Relaxed surfaces of V3C (Cmcm)

Miller indices refer to the conventional cell with roughly a = 3.0 Å, b = 8.5 Å, c = 6.8 Å. A slab's termination, or an adsorbate's site, needn't be the most stable one. Unless it was free, the lattice is the bulk crystal's, which may come from another functional.

A (010) slab (4 C and 12 V atoms), relaxed in RPBE:
16
Lattice="3.0086 0 0 0 6.8617 0 0 0 23.0166" pbc="T T F"
C 0 5.146 7.745
V 1.504 3.799 7.976
V 1.504 6.493 7.976
V 0 1.715 9.075
V 0 5.146 9.871
V 1.504 0.391 10.609
V 1.504 3.04 10.609
C 0 1.715 11.455
C 1.504 5.146 11.562
V 0 3.822 12.407
V 0 6.471 12.407
V 1.504 1.715 13.146
V 1.504 5.146 13.941
V 0 0.368 15.04
V 0 3.063 15.04
C 1.504 1.715 15.272

A (010) slab with O added as an adsorbate (8 C, 1 O and 24 V atoms), relaxed in RPBE with the first 18 atoms held:
33
Lattice="6.0172 0 0 0 6.8617 0 0 0 23.0166" pbc="T T F"
C 0 5.146 6.495
C 3.009 5.146 6.495
V 1.504 3.799 6.726
V 4.513 3.799 6.726
V 1.504 6.493 6.726
V 4.513 6.493 6.726
V 0 1.715 7.825
V 3.009 1.715 7.825
V 0 5.146 8.621
V 3.009 5.146 8.621
V 1.504 0.391 9.359
V 4.513 0.391 9.359
V 1.504 3.04 9.359
V 4.513 3.04 9.359
C 0 1.715 10.205
C 3.009 1.715 10.205
C 1.504 5.146 10.312
C 4.513 5.146 10.312
V 0 3.812 11.149
V 3.009 3.813 11.132
V 0 6.48 11.149
V 3.009 6.479 11.132
V 1.5 1.715 11.908
V 4.517 1.715 11.908
V 1.469 5.146 12.713
V 4.548 5.146 12.713
V 3.009 0.412 13.705
V 3.009 3.019 13.705
V 0 0.319 13.848
V 0 3.112 13.848
C 1.471 1.716 14.036
C 4.546 1.716 14.036
O 0 5.146 14.143

A (010) slab with O added as an adsorbate (8 C, 1 O and 24 V atoms), relaxed in RPBE with the first 18 atoms held:
33
Lattice="6.0172 0 0 0 6.8617 0 0 0 23.0166" pbc="T T F"
C 0 5.146 6.495
C 3.009 5.146 6.495
V 1.504 3.799 6.726
V 4.513 3.799 6.726
V 1.504 6.493 6.726
V 4.513 6.493 6.726
V 0 1.715 7.825
V 3.009 1.715 7.825
V 0 5.146 8.621
V 3.009 5.146 8.621
V 1.504 0.391 9.359
V 4.513 0.391 9.359
V 1.504 3.04 9.359
V 4.513 3.04 9.359
C 0 1.715 10.205
C 3.009 1.715 10.205
C 1.504 5.146 10.312
C 4.513 5.146 10.312
V 3.021 6.477 11.122
V 6.005 6.477 11.122
V 0.012 3.822 11.185
V 2.996 3.822 11.185
V 1.504 1.665 11.865
V 4.513 1.721 11.903
V 4.513 5.164 12.644
V 1.504 5.165 12.744
V 3.072 0.339 13.776
V 5.954 0.339 13.776
V 0.092 3.031 13.841
V 2.917 3.031 13.841
C 1.504 1.565 13.937
C 4.513 1.699 14.046
O 1.504 4.226 14.429
